Relaxed structures: Zr5Ge3N

The amount of Hf in Zr5Ge3N was varied, by putting it in place of one Zr atom (8-fold site) in cells of 54, 36 and 18 atoms. In each cell the atoms and the lattice relaxed.

Zr5Ge3N (P63/mcm), relaxed in r2SCAN+SOC:
{"group": "P6_3/mcm", "cell": {"a": 7.994, "c": 5.662}, "sites": [["Ge", "6g", 0, 0.4041, 0.75], ["N", "2b", 0, 0, 0], ["Zr", "4d", "1/3", "2/3", 0], ["Zr", "6g", 0, 0.2318, 0.25]]}

Zr5Ge3N (P63/mcm), relaxed in HISS:
{"group": "P6_3/mcm", "cell": {"a": 7.951, "c": 5.63}, "sites": [["Ge", "6g", 0, 0.4048, 0.75], ["N", "2b", 0, 0, 0], ["Zr", "4d", "1/3", "2/3", 0], ["Zr", "6g", 0, 0.2318, 0.25]]}

Hf substituting for Zr (8-fold site) in Zr5Ge3N (P63/mcm), 3.33% Hf, relaxed in r2SCAN:
{"group": "R32", "cell": {"a": 13.842, "c": 16.977}, "sites": [["Ge", "18f", 0.0637, 0.198, 0.5826], ["Ge", "18f", 0.064, 0.1986, 0.2498], ["Ge", "18f", 0.064, 0.1988, 0.9168], ["Hf", "3b", 0, 0, 0.5], ["N", "9d", 0, 0.6665, 0], ["N", "9e", 0, 0.6667, 0.5], ["Zr", "3a", 0, 0, 0], ["Zr", "6c", 0, 0, 0.1665], ["Zr", "6c", 0, 0, 0.3332], ["Zr", "9d", 0, 0.3337, 0], ["Zr", "9e", 0, 0.3334, 0.5], ["Zr", "18f", 0.0771, 0.5893, 0.7501], ["Zr", "18f", 0.0772, 0.8211, 0.7499], ["Zr", "18f", 0.0773, 0.8213, 0.4168]]}

Hf substituting for Zr (8-fold site) in Zr5Ge3N (P63/mcm), 3.33% Hf, relaxed in PBEsol:
{"group": "R32", "cell": {"a": 13.739, "c": 16.795}, "sites": [["Ge", "18f", 0.0635, 0.198, 0.5827], ["Ge", "18f", 0.0637, 0.1985, 0.2499], ["Ge", "18f", 0.0637, 0.1985, 0.9167], ["Hf", "3b", 0, 0, 0.5], ["N", "9d", 0, 0.6666, 0], ["N", "9e", 0, 0.6667, 0.5], ["Zr", "3a", 0, 0, 0], ["Zr", "6c", 0, 0, 0.1666], ["Zr", "6c", 0, 0, 0.3333], ["Zr", "9d", 0, 0.3335, 0], ["Zr", "9e", 0, 0.3334, 0.5], ["Zr", "18f", 0.077, 0.5894, 0.7501], ["Zr", "18f", 0.0771, 0.821, 0.7499], ["Zr", "18f", 0.0772, 0.821, 0.4168]]}

Hf substituting for Zr (8-fold site) in Zr5Ge3N (P63/mcm), 3.33% Hf, relaxed in r2SCAN+SOC:
{"group": "R32", "cell": {"a": 13.843, "c": 16.969}, "sites": [["Ge", "18f", 0.0636, 0.198, 0.5825], ["Ge", "18f", 0.0639, 0.1986, 0.2501], ["Ge", "18f", 0.064, 0.1986, 0.9168], ["Hf", "3b", 0, 0, 0.5], ["N", "9d", 0, 0.6666, 0], ["N", "9e", 0, 0.6667, 0.5], ["Zr", "3a", 0, 0, 0], ["Zr", "6c", 0, 0, 0.1667], ["Zr", "6c", 0, 0, 0.3334], ["Zr", "9d", 0, 0.3335, 0], ["Zr", "9e", 0, 0.3335, 0.5], ["Zr", "18f", 0.0771, 0.5892, 0.7501], ["Zr", "18f", 0.0772, 0.8211, 0.7499], ["Zr", "18f", 0.0773, 0.8213, 0.4168]]}

Hf substituting for Zr (8-fold site) in Zr5Ge3N (P63/mcm), 3.33% Hf, relaxed in HISS:
{"group": "R32", "cell": {"a": 13.766, "c": 16.885}, "sites": [["Ge", "18f", 0.0633, 0.198, 0.5828], ["Ge", "18f", 0.0635, 0.1985, 0.9167], ["Ge", "18f", 0.0635, 0.1984, 0.2498], ["Hf", "3b", 0, 0, 0.5], ["N", "9d", 0, 0.6666, 0], ["N", "9e", 0, 0.6667, 0.5], ["Zr", "3a", 0, 0, 0], ["Zr", "6c", 0, 0, 0.1666], ["Zr", "6c", 0, 0, 0.3332], ["Zr", "9d", 0, 0.3336, 0], ["Zr", "9e", 0, 0.3333, 0.5], ["Zr", "18f", 0.0771, 0.5894, 0.7501], ["Zr", "18f", 0.0772, 0.8212, 0.7499], ["Zr", "18f", 0.0773, 0.8212, 0.4168]]}

Hf substituting for Zr (8-fold site) in Zr5Ge3N (P63/mcm), 3.33% Hf, relaxed in HSE06:
{"group": "R32", "cell": {"a": 13.803, "c": 16.902}, "sites": [["Ge", "18f", 0.0634, 0.198, 0.5829], ["Ge", "18f", 0.0635, 0.1985, 0.9167], ["Ge", "18f", 0.0635, 0.1984, 0.2498], ["Hf", "3b", 0, 0, 0.5], ["N", "9d", 0, 0.6666, 0], ["N", "9e", 0, 0.6667, 0.5], ["Zr", "3a", 0, 0, 0], ["Zr", "6c", 0, 0, 0.1666], ["Zr", "6c", 0, 0, 0.3331], ["Zr", "9d", 0, 0.3335, 0], ["Zr", "9e", 0, 0.3333, 0.5], ["Zr", "18f", 0.077, 0.5895, 0.7501], ["Zr", "18f", 0.0771, 0.8209, 0.7499], ["Zr", "18f", 0.0771, 0.821, 0.4168]]}

Hf substituting for Zr (8-fold site) in Zr5Ge3N (P63/mcm), 5% Hf, relaxed in r2SCAN:
{"group": "P312", "cell": {"a": 7.989, "c": 11.316}, "sites": [["Ge", "6l", 0.0011, 0.405, 0.8761], ["Ge", "6l", 0.404, 0.0001, 0.3749], ["Hf", "1c", "1/3", "2/3", 0], ["N", "1a", 0, 0, 0], ["N", "1b", 0, 0, 0.5], ["N", "2g", 0, 0, 0.2499], ["Zr", "1d", "1/3", "2/3", 0.5], ["Zr", "1e", "2/3", "1/3", 0], ["Zr", "1f", "2/3", "1/3", 0.5], ["Zr", "2h", "1/3", "2/3", 0.2503], ["Zr", "2i", "2/3", "1/3", 0.2496], ["Zr", "6l", 0.0001, 0.2318, 0.6251], ["Zr", "6l", 0.232, 0.0001, 0.1248]]}

Hf substituting for Zr (8-fold site) in Zr5Ge3N (P63/mcm), 5% Hf, relaxed in PBEsol:
{"group": "P312", "cell": {"a": 7.93, "c": 11.195}, "sites": [["Ge", "6l", 0.0009, 0.4052, 0.8759], ["Ge", "6l", 0.4045, 0.0001, 0.3749], ["Hf", "1c", "1/3", "2/3", 0], ["N", "1a", 0, 0, 0], ["N", "1b", 0, 0, 0.5], ["N", "2g", 0, 0, 0.2499], ["Zr", "1d", "1/3", "2/3", 0.5], ["Zr", "1e", "2/3", "1/3", 0], ["Zr", "1f", "2/3", "1/3", 0.5], ["Zr", "2h", "1/3", "2/3", 0.2502], ["Zr", "2i", "2/3", "1/3", 0.2497], ["Zr", "6l", 0.0001, 0.2315, 0.6251], ["Zr", "6l", 0.2316, 0.0001, 0.1249]]}

Hf substituting for Zr (8-fold site) in Zr5Ge3N (P63/mcm), 5% Hf, relaxed in r2SCAN+SOC:
{"group": "P312", "cell": {"a": 7.988, "c": 11.316}, "sites": [["Ge", "6l", 0.0012, 0.405, 0.8762], ["Ge", "6l", 0.4041, 0.0001, 0.3749], ["Hf", "1c", "1/3", "2/3", 0], ["N", "1a", 0, 0, 0], ["N", "1b", 0, 0, 0.5], ["N", "2g", 0, 0, 0.2499], ["Zr", "1d", "1/3", "2/3", 0.5], ["Zr", "1e", "2/3", "1/3", 0], ["Zr", "1f", "2/3", "1/3", 0.5], ["Zr", "2h", "1/3", "2/3", 0.2502], ["Zr", "2i", "2/3", "1/3", 0.2496], ["Zr", "6l", 0.0001, 0.2319, 0.6251], ["Zr", "6l", 0.232, 0.0002, 0.1248]]}

Hf substituting for Zr (8-fold site) in Zr5Ge3N (P63/mcm), 5% Hf, relaxed in HISS:
{"group": "P312", "cell": {"a": 7.946, "c": 11.254}, "sites": [["Ge", "6l", 0.0008, 0.4054, 0.8758], ["Ge", "6l", 0.4048, 0.0001, 0.375], ["Hf", "1c", "1/3", "2/3", 0], ["N", "1a", 0, 0, 0], ["N", "1b", 0, 0, 0.5], ["N", "2g", 0, 0, 0.2499], ["Zr", "1d", "1/3", "2/3", 0.5], ["Zr", "1e", "2/3", "1/3", 0], ["Zr", "1f", "2/3", "1/3", 0.5], ["Zr", "2h", "1/3", "2/3", 0.2505], ["Zr", "2i", "2/3", "1/3", 0.2497], ["Zr", "6l", 0, 0.2318, 0.6251], ["Zr", "6l", 0.2319, 0.0001, 0.1248]]}

Hf substituting for Zr (8-fold site) in Zr5Ge3N (P63/mcm), 5% Hf, relaxed in HSE06:
{"group": "P312", "cell": {"a": 7.967, "c": 11.266}, "sites": [["Ge", "6l", 0.0007, 0.4053, 0.8757], ["Ge", "6l", 0.4048, 0.0001, 0.375], ["Hf", "1c", "1/3", "2/3", 0], ["N", "1a", 0, 0, 0], ["N", "1b", 0, 0, 0.5], ["N", "2g", 0, 0, 0.2499], ["Zr", "1d", "1/3", "2/3", 0.5], ["Zr", "1e", "2/3", "1/3", 0], ["Zr", "1f", "2/3", "1/3", 0.5], ["Zr", "2h", "1/3", "2/3", 0.2505], ["Zr", "2i", "2/3", "1/3", 0.2497], ["Zr", "6l", 0, 0.2314, 0.6251], ["Zr", "6l", 0.2315, 0.0001, 0.1249]]}

Hf substituting for Zr (8-fold site) in Zr5Ge3N (P63/mcm), 10% Hf, relaxed in r2SCAN:
{"group": "P312", "cell": {"a": 7.984, "c": 5.652}, "sites": [["Ge", "6l", 0.4049, 0.001, 0.2479], ["Hf", "1e", "2/3", "1/3", 0], ["N", "1a", 0, 0, 0], ["N", "1b", 0, 0, 0.5], ["Zr", "1c", "1/3", "2/3", 0], ["Zr", "1d", "1/3", "2/3", 0.5], ["Zr", "1f", "2/3", "1/3", 0.5], ["Zr", "6l", 0.0001, 0.232, 0.7501]]}

Hf substituting for Zr (8-fold site) in Zr5Ge3N (P63/mcm), 10% Hf, relaxed in PBEsol:
{"group": "P312", "cell": {"a": 7.926, "c": 5.594}, "sites": [["Ge", "6l", 0.3325, 0.071, 0.2483], ["Hf", "1a", 0, 0, 0], ["N", "1c", "1/3", "2/3", 0], ["N", "1d", "1/3", "2/3", 0.5], ["Zr", "1b", 0, 0, 0.5], ["Zr", "1e", "2/3", "1/3", 0], ["Zr", "1f", "2/3", "1/3", 0.5], ["Zr", "6l", 0.1017, 0.4351, 0.75]]}

Hf substituting for Zr (8-fold site) in Zr5Ge3N (P63/mcm), 10% Hf, relaxed in r2SCAN+SOC:
{"group": "P312", "cell": {"a": 7.982, "c": 5.653}, "sites": [["Ge", "6l", 0.3323, 0.0705, 0.2478], ["Hf", "1a", 0, 0, 0], ["N", "1c", "1/3", "2/3", 0], ["N", "1d", "1/3", "2/3", 0.5], ["Zr", "1b", 0, 0, 0.5], ["Zr", "1e", "2/3", "1/3", 0], ["Zr", "1f", "2/3", "1/3", 0.5], ["Zr", "6l", 0.1013, 0.4347, 0.7501]]}

Hf substituting for Zr (8-fold site) in Zr5Ge3N (P63/mcm), 10% Hf, relaxed in HISS:
{"group": "P312", "cell": {"a": 7.942, "c": 5.624}, "sites": [["Ge", "6l", 0.3326, 0.0713, 0.2483], ["Hf", "1a", 0, 0, 0], ["N", "1c", "1/3", "2/3", 0], ["N", "1d", "1/3", "2/3", 0.5], ["Zr", "1b", 0, 0, 0.5], ["Zr", "1e", "2/3", "1/3", 0], ["Zr", "1f", "2/3", "1/3", 0.5], ["Zr", "6l", 0.1014, 0.4348, 0.7501]]}

Hf substituting for Zr (8-fold site) in Zr5Ge3N (P63/mcm), 10% Hf, relaxed in HSE06:
{"group": "P312", "cell": {"a": 7.964, "c": 5.63}, "sites": [["Ge", "6l", 0.3327, 0.0713, 0.2485], ["Hf", "1a", 0, 0, 0], ["N", "1c", "1/3", "2/3", 0], ["N", "1d", "1/3", "2/3", 0.5], ["Zr", "1b", 0, 0, 0.5], ["Zr", "1e", "2/3", "1/3", 0], ["Zr", "1f", "2/3", "1/3", 0.5], ["Zr", "6l", 0.1018, 0.4353, 0.75]]}
